Relaxed structures: P-4m2 Si3Ge(110) [diamond structure (100)] on I-4 ZnAl2Te4(100)

5 cells of Si3Ge(110) on 2 of ZnAl2Te4(100), with [2-21] along [001]; the film is strained by −2.1% and −3.4% in the plane and +2.5% along its normal. The learned potential PET-MAD placed the film on the substrate, for up to three pairs of terminations. DFT then relaxed up to 6 Å on each side of the interface, with the rest of the substrate held and the rest of the film rigid, and the same atoms of each slab alone.

The interface (Al24Ge45H20Si135Te48Zn12), relaxed in r2SCAN+rVV10:
284
Lattice="0 11.8358 0 -12.012 0 0 0 0 60.48" pbc="T T F"
Te -7.456 7.337 7.852
Te -1.45 7.337 7.852
Te -10.567 10.41 7.935
Te -4.561 10.41 7.935
Al -6.044 8.815 9.357
Al -0.038 8.815 9.357
Zn -8.61 6.426 9.88
Zn -2.604 6.426 9.88
Al -9.418 11.357 9.949
Al -3.412 11.357 9.949
Te -10.584 1.603 10.957
Te -4.578 1.603 10.957
Te -7.423 4.353 10.988
Te -1.417 4.353 10.988
Te -10.53 7.556 11.188
Te -4.524 7.556 11.188
Te -7.498 10.209 11.179
Te -1.492 10.209 11.179
Zn -6.01 0.029 12.597
Zn -0.004 0.029 12.597
Al -8.997 2.972 12.588
Al -2.991 2.972 12.588
Al -12.007 5.905 12.583
Al -6.001 5.905 12.583
Te -7.575 7.488 13.997
Te -1.569 7.488 13.997
Te -10.422 10.266 14.017
Te -4.416 10.266 14.017
Te -7.44 1.57 14.173
Te -1.434 1.57 14.173
Te -10.599 4.348 14.153
Te -4.593 4.348 14.153
Al -9.009 0 15.587
Al -3.003 0 15.587
Zn -9.009 5.918 15.587
Zn -3.003 5.918 15.587
Al -6.006 8.877 15.587
Al 0 8.877 15.587
Te -10.578 1.57 17
Te -4.572 1.57 17
Te -7.419 4.348 17.02
Te -1.413 4.348 17.02
Te -10.443 7.488 17.176
Te -4.437 7.488 17.176
Te -7.596 10.266 17.156
Te -1.59 10.266 17.156
Zn -6.006 0 18.59
Zn 0 0 18.59
Al -9.009 2.959 18.59
Al -3.003 2.959 18.59
Al -6.006 5.918 18.59
Al 0 5.918 18.59
Te -7.575 7.488 20.003
Te -1.569 7.488 20.003
Te -10.422 10.266 20.023
Te -4.416 10.266 20.023
Te -7.44 1.57 20.179
Te -1.434 1.57 20.179
Te -10.599 4.348 20.159
Te -4.593 4.348 20.159
Al -2.941 11.765 21.542
Al -9.016 0.003 21.629
Zn -8.997 5.869 21.649
Zn -3.079 6.003 21.622
Al -11.928 8.779 21.567
Al -6.124 9.036 21.586
Te -10.79 1.583 22.893
Te -1.15 4.702 22.968
Te -4.349 1.488 23.07
Te -4.677 7.544 23.121
Te -1.707 9.98 23.081
Te -10.287 7.586 23.24
Te -7.747 4.145 23.325
Te -7.507 10.488 23.314
Zn -0.116 11.649 24.169
Al -2.781 3.184 24.329
Al -6.281 5.98 24.546
Al -0.112 6.419 24.789
Al -9.318 2.519 24.919
Zn -5.401 11.629 24.882
Te -4.074 5.036 25.56
Si -9.263 0.423 26.293
Te -10.672 4.488 26.264
Si -4.667 9.838 26.283
Te -6.11 2.041 26.383
Si -0.739 8.178 26.41
Te -1.3 -0.001 26.584
Si -2.086 2.527 26.571
Si -6.845 6.892 26.795
Ge -6.492 9.309 27.781
Ge -11.043 0.343 27.929
Ge -8.509 5.227 27.869
Si -10.838 8.272 27.886
Si -7.865 1.198 27.992
Ge -4.048 2.505 27.968
Si -0.574 3.694 27.951
Ge -2.367 7.158 27.974
Si -3.313 10.665 27.991
Si -4.845 6.358 28.076
Si -8.274 3.165 29.239
Si -10.774 10.184 29.211
Si -7.214 11.186 29.243
Si -4.737 4.365 29.292
Si -1.223 5.53 29.281
Si -9.676 6.753 29.268
Si -3.597 0.68 29.378
Si -11.906 1.994 29.386
Si -2.463 9.02 29.416
Si -5.804 7.902 29.549
Ge -5.455 0.086 30.703
Si -1.75 1.324 30.7
Ge -10.078 2.61 30.727
Si -6.525 3.73 30.686
Si -11.412 6.069 30.684
Ge -7.795 7.281 30.685
Ge -0.573 9.649 30.676
Si -9.003 10.744 30.676
Ge -2.94 4.83 30.752
Si -4.123 8.514 30.947
Si -9.523 0.734 32.089
Si -6.007 1.934 32.102
Si -2.318 3.067 32.148
Si -10.808 4.337 32.141
Si -7.15 5.489 32.106
Si -11.943 7.858 32.099
Si -8.404 9.037 32.139
Si -1.185 11.411 32.13
Si -3.568 6.633 32.165
Si -4.749 10.281 32.219
Ge -11.37 0.157 33.51
Si -7.766 1.342 33.537
Ge -4.162 2.524 33.51
Si -0.558 3.709 33.537
Ge -8.967 4.891 33.51
Si -5.363 6.076 33.537
Ge -1.76 7.259 33.51
Si -10.168 8.443 33.537
Ge -6.565 9.626 33.51
Si -2.961 10.81 33.537
Si -3.527 0.752 34.934
Si -12.006 1.931 34.933
Si -8.332 3.119 34.934
Si -4.798 4.298 34.933
Si -1.125 5.486 34.934
Si -9.603 6.665 34.933
Si -5.93 7.853 34.934
Si -2.396 9.033 34.933
Si -10.734 10.22 34.934
Si -7.201 11.4 34.933
Ge -5.364 0.157 36.313
Si -1.76 1.342 36.341
Ge -10.168 2.524 36.313
Si -6.564 3.709 36.341
Ge -2.961 4.891 36.313
Si -11.369 6.076 36.341
Ge -7.766 7.259 36.313
Si -4.162 8.443 36.341
Ge -0.559 9.626 36.313
Si -8.967 10.81 36.341
Si -9.533 0.752 37.738
Si -6 1.931 37.737
Si -2.326 3.119 37.738
Si -10.804 4.298 37.737
Si -7.131 5.486 37.738
Si -3.597 6.665 37.737
Si -11.936 7.853 37.738
Si -8.402 9.033 37.737
Si -4.728 10.22 37.738
Si -1.195 11.4 37.737
Ge -11.37 0.157 39.117
Si -7.766 1.342 39.144
Ge -4.162 2.524 39.117
Si -0.558 3.709 39.144
Ge -8.967 4.891 39.117
Si -5.363 6.076 39.144
Ge -1.76 7.259 39.117
Si -10.168 8.443 39.144
Ge -6.565 9.626 39.117
Si -2.961 10.81 39.144
Si -3.527 0.752 40.541
Si -12.006 1.931 40.54
Si -8.332 3.119 40.541
Si -4.798 4.298 40.54
Si -1.125 5.486 40.541
Si -9.603 6.665 40.54
Si -5.93 7.853 40.541
Si -2.396 9.033 40.54
Si -10.734 10.22 40.541
Si -7.201 11.4 40.54
Ge -5.364 0.157 41.92
Si -1.76 1.342 41.948
Ge -10.168 2.524 41.92
Si -6.564 3.709 41.948
Ge -2.961 4.891 41.92
Si -11.369 6.076 41.948
Ge -7.766 7.259 41.92
Si -4.162 8.443 41.948
Ge -0.559 9.626 41.92
Si -8.967 10.81 41.948
Si -9.533 0.752 43.345
Si -6 1.931 43.344
Si -2.326 3.119 43.345
Si -10.804 4.298 43.344
Si -7.131 5.486 43.345
Si -3.597 6.665 43.344
Si -11.936 7.853 43.345
Si -8.402 9.033 43.344
Si -4.728 10.22 43.345
Si -1.195 11.4 43.344
Ge -11.37 0.157 44.724
Ge -4.162 2.524 44.724
Ge -8.967 4.891 44.724
Ge -1.76 7.259 44.724
Ge -6.565 9.626 44.724
Si -7.766 1.342 44.752
Si -0.558 3.709 44.752
Si -5.363 6.076 44.752
Si -10.168 8.443 44.752
Si -2.961 10.81 44.752
Si -3.537 0.738 46.142
Si -8.342 3.105 46.142
Si -1.135 5.473 46.142
Si -5.94 7.84 46.142
Si -10.744 10.207 46.142
Si -11.995 1.946 46.151
Si -4.788 4.313 46.151
Si -9.592 6.68 46.151
Si -2.385 9.047 46.151
Si -7.19 11.415 46.151
Ge -5.353 0.158 47.545
Si -1.767 1.34 47.527
Ge -10.158 2.525 47.545
Si -6.572 3.707 47.527
Ge -2.951 4.892 47.545
Si -11.376 6.075 47.527
Ge -7.756 7.259 47.545
Si -4.169 8.442 47.527
Ge -0.548 9.627 47.545
Si -8.974 10.809 47.527
Si -9.552 0.717 48.95
Si -5.975 1.965 48.942
Si -2.345 3.085 48.95
Si -10.78 4.332 48.942
Si -7.15 5.452 48.95
Si -3.572 6.7 48.942
Si -11.955 7.819 48.95
Si -8.377 9.067 48.942
Si -4.747 10.186 48.95
Si -1.17 11.434 48.942
Ge -11.398 0.246 50.343
Si -7.745 1.3 50.286
Ge -4.191 2.613 50.343
Si -0.538 3.667 50.286
Ge -8.996 4.981 50.343
Si -5.343 6.035 50.286
Ge -1.788 7.348 50.343
Si -10.148 8.402 50.286
Ge -6.593 9.715 50.343
Si -2.94 10.769 50.286
H -3.342 0.031 51.188
H -8.146 2.398 51.188
H -0.939 4.766 51.188
H -5.744 7.133 51.188
H -10.549 9.5 51.188
H -3.871 1.491 51.318
H -8.676 3.858 51.318
H -1.468 6.226 51.318
H -6.273 8.593 51.318
H -11.078 10.96 51.318
Si -11.969 2.005 51.75
Si -4.762 4.372 51.75
Si -9.567 6.739 51.75
Si -2.359 9.107 51.75
Si -7.164 11.474 51.75
H -6.014 0.025 52.609
H -1.1 1.611 52.618
H -10.819 2.392 52.609
H -5.905 3.979 52.618
H -3.612 4.76 52.609
H -10.71 6.346 52.618
H -8.416 7.127 52.609
H -3.503 8.713 52.618
H -1.209 9.494 52.609
H -8.307 11.08 52.618

The strained slab of P-4m2 Si3Ge(110) [diamond structure (100)] alone (Ge45H20Si135), relaxed in r2SCAN+rVV10:
200
Lattice="0 11.8358 0 -12.012 0 0 0 0 40.32" pbc="T T F"
Si -7.456 6.589 7.26
Si -11.428 6.738 7.33
Si -1.823 2.033 7.573
Si -4.609 11.601 8.219
Si -10.487 1.793 8.332
Ge -6.42 9.896 8.37
Si -8.123 1.456 8.52
Ge -4.023 2.291 8.59
Ge -0.061 0.012 8.711
Si -0.342 3.516 8.672
Ge -1.24 7.358 8.68
Ge -8.514 5.124 8.755
Si -5.874 5.967 8.799
Si -10.645 8.273 8.836
Si -2.471 10.997 8.88
Si -7.348 11.492 9.949
Si -4.91 4.153 9.98
Si -1.005 5.394 10.014
Si -5.914 8.025 9.975
Si -8.336 3.153 10.102
Si -2.292 9 10.085
Si -10.886 10.226 10.067
Si -9.572 6.724 10.18
Si -3.557 0.721 10.345
Si -0.055 1.896 10.325
Ge -2.99 4.859 11.314
Si -4.148 8.43 11.444
Si -9.03 10.817 11.427
Ge -5.558 0.159 11.514
Si -11.35 6.031 11.536
Ge -7.698 7.388 11.476
Ge -10.142 2.59 11.57
Si -6.578 3.671 11.553
Ge -0.575 9.61 11.582
Si -1.807 1.345 11.727
Si -9.556 0.736 12.901
Si -2.394 3.202 12.936
Si -7.155 5.524 12.882
Si -3.602 6.642 12.855
Si -11.95 7.804 12.937
Si -8.446 9.09 12.918
Si -4.766 10.208 12.879
Si -6.025 1.934 12.977
Si -10.833 4.31 12.981
Si -1.205 11.37 12.995
Ge -11.399 0.166 14.304
Si -7.795 1.351 14.332
Ge -4.192 2.533 14.304
Si -0.588 3.718 14.332
Ge -8.997 4.9 14.304
Si -5.393 6.085 14.332
Ge -1.789 7.268 14.304
Si -10.197 8.452 14.332
Ge -6.594 9.635 14.304
Si -2.99 10.819 14.332
Si -3.557 0.761 15.729
Si -0.023 1.94 15.728
Si -8.361 3.128 15.729
Si -4.828 4.307 15.728
Si -1.154 5.495 15.729
Si -9.633 6.674 15.728
Si -5.959 7.862 15.729
Si -2.425 9.041 15.728
Si -10.764 10.229 15.729
Si -7.23 11.409 15.728
Ge -5.393 0.166 17.108
Si -1.789 1.351 17.136
Ge -10.198 2.533 17.108
Si -6.594 3.718 17.136
Ge -2.991 4.9 17.108
Si -11.399 6.085 17.136
Ge -7.795 7.268 17.108
Si -4.191 8.452 17.136
Ge -0.588 9.635 17.108
Si -8.996 10.819 17.136
Si -9.562 0.761 18.533
Si -6.029 1.94 18.532
Si -2.355 3.128 18.533
Si -10.834 4.307 18.532
Si -7.16 5.495 18.533
Si -3.626 6.674 18.532
Si -11.965 7.862 18.533
Si -8.431 9.041 18.532
Si -4.758 10.229 18.533
Si -1.224 11.409 18.532
Ge -11.399 0.166 19.911
Si -7.795 1.351 19.939
Ge -4.192 2.533 19.911
Si -0.588 3.718 19.939
Ge -8.997 4.9 19.911
Si -5.393 6.085 19.939
Ge -1.789 7.268 19.911
Si -10.197 8.452 19.939
Ge -6.594 9.635 19.911
Si -2.99 10.819 19.939
Si -3.557 0.761 21.336
Si -0.023 1.94 21.335
Si -8.361 3.128 21.336
Si -4.828 4.307 21.335
Si -1.154 5.495 21.336
Si -9.633 6.674 21.335
Si -5.959 7.862 21.336
Si -2.425 9.041 21.335
Si -10.764 10.229 21.336
Si -7.23 11.409 21.335
Ge -5.393 0.166 22.715
Si -1.789 1.351 22.743
Ge -10.198 2.533 22.715
Si -6.594 3.718 22.743
Ge -2.991 4.9 22.715
Si -11.399 6.085 22.743
Ge -7.795 7.268 22.715
Si -4.191 8.452 22.743
Ge -0.588 9.635 22.715
Si -8.996 10.819 22.743
Si -9.562 0.761 24.14
Si -6.029 1.94 24.139
Si -2.355 3.128 24.14
Si -10.834 4.307 24.139
Si -7.16 5.495 24.14
Si -3.626 6.674 24.139
Si -11.965 7.862 24.14
Si -8.431 9.041 24.139
Si -4.758 10.229 24.14
Si -1.224 11.409 24.139
Ge -11.399 0.166 25.518
Si -7.795 1.351 25.546
Ge -4.192 2.533 25.518
Si -0.588 3.718 25.546
Ge -8.997 4.9 25.518
Si -5.393 6.085 25.546
Ge -1.789 7.268 25.518
Si -10.197 8.452 25.546
Ge -6.594 9.635 25.518
Si -2.99 10.819 25.546
Si -3.567 0.747 26.937
Si -0.012 1.955 26.946
Si -8.371 3.114 26.937
Si -4.817 4.322 26.946
Si -1.164 5.481 26.937
Si -9.622 6.689 26.946
Si -5.969 7.848 26.937
Si -2.414 9.056 26.946
Si -10.774 10.216 26.937
Si -7.219 11.423 26.946
Ge -5.383 0.167 28.34
Si -1.796 1.349 28.322
Ge -10.187 2.534 28.34
Si -6.601 3.716 28.322
Ge -2.98 4.901 28.34
Si -11.406 6.083 28.322
Ge -7.785 7.268 28.34
Si -4.199 8.451 28.322
Ge -0.578 9.635 28.34
Si -9.003 10.818 28.322
Si -9.582 0.726 29.745
Si -6.004 1.974 29.737
Si -2.374 3.093 29.745
Si -10.809 4.341 29.737
Si -7.179 5.461 29.745
Si -3.602 6.708 29.737
Si -11.984 7.828 29.745
Si -8.407 9.075 29.737
Si -4.777 10.195 29.745
Si -1.199 11.443 29.737
Ge -11.427 0.255 31.137
Si -7.774 1.309 31.081
Ge -4.22 2.622 31.137
Si -0.567 3.676 31.081
Ge -9.025 4.989 31.137
Si -5.372 6.043 31.081
Ge -1.818 7.356 31.137
Si -10.177 8.411 31.081
Ge -6.623 9.724 31.137
Si -2.97 10.778 31.081
H -3.371 0.04 31.982
H -8.176 2.407 31.982
H -0.969 4.774 31.982
H -5.773 7.142 31.982
H -10.578 9.509 31.982
H -3.9 1.5 32.112
H -8.705 3.867 32.112
H -1.498 6.234 32.112
H -6.303 8.601 32.112
H -11.107 10.969 32.112
Si -11.998 2.014 32.544
Si -4.791 4.381 32.544
Si -9.596 6.748 32.544
Si -2.389 9.115 32.544
Si -7.194 11.482 32.544
H -6.043 0.034 33.404
H -1.129 1.62 33.412
H -10.848 2.401 33.404
H -5.934 3.987 33.412
H -3.641 4.768 33.404
H -10.739 6.354 33.412
H -8.446 7.136 33.404
H -3.532 8.722 33.412
H -1.238 9.503 33.404
H -8.337 11.089 33.412
